Relaxed crystal structures

Mn2I3Br (P3m1), relaxed in r2SCAN+rVV10:
{"group": "P3m1", "cell": {"a": 4.058, "c": 13.344}, "sites": [["Mn", "1a", 0, 0, 0], ["Mn", "1b", "1/3", "2/3", 0.4825], ["I", "1a", 0, 0, 0.3567], ["I", "1b", "1/3", "2/3", 0.8733], ["I", "1c", "2/3", "1/3", 0.6089], ["Br", "1c", "2/3", "1/3", 0.1059]]}

MnI2 (P-3m1), relaxed in r2SCAN+rVV10:
{"group": "P-3m1", "cell": {"a": 4.115, "c": 6.823}, "sites": [["Mn", "1a", 0, 0, 0], ["I", "2d", "1/3", "2/3", 0.243]]}

MnBr2 (P-3m1), relaxed in r2SCAN+rVV10:
{"group": "P-3m1", "cell": {"a": 3.832, "c": 6.241}, "sites": [["Mn", "1a", 0, 0, 0], ["Br", "2d", "1/3", "2/3", 0.2426]]}

MnI2 (P42/nmc), relaxed in r2SCAN+rVV10:
{"group": "P4_2/nmc", "origin": 1, "cell": {"a": 4.249, "c": 12.628}, "sites": [["Mn", "2a", 0, 0, 0], ["I", "4d", 0, 0.5, 0.1313]]}

MnBr2 (Pnnm), relaxed in r2SCAN+rVV10:
{"group": "Pnnm", "cell": {"a": 6.112, "b": 6.507, "c": 3.881}, "sites": [["Mn", "2a", 0, 0, 0], ["Br", "4g", 0.2621, 0.3382, 0]]}

MnBr3 (R-3c), relaxed in r2SCAN+rVV10:
{"group": "R-3c", "cell": {"a": 6.39, "c": 17.321}, "sites": [["Mn", "6b", 0, 0, 0], ["Br", "18e", 0.3456, 0, 0.25]]}

MnBr2 (R-3m), relaxed in r2SCAN+rVV10:
{"group": "R-3m", "cell": {"a": 3.832, "c": 18.774}, "sites": [["Mn", "3a", 0, 0, 0], ["Br", "6c", 0, 0, 0.2527]]}

MnI2 (Ibam), relaxed in r2SCAN+rVV10:
{"group": "Ibam", "cell": {"a": 11.945, "b": 5.998, "c": 6.483}, "sites": [["Mn", "4a", 0, 0, 0.25], ["I", "8j", 0.1279, 0.2511, 0]]}

MnIBr (P3m1), relaxed in r2SCAN+rVV10:
{"group": "P3m1", "cell": {"a": 3.988, "c": 6.513}, "sites": [["Mn", "1a", 0, 0, 0], ["I", "1b", "1/3", "2/3", 0.2625], ["Br", "1c", "2/3", "1/3", 0.7779]]}
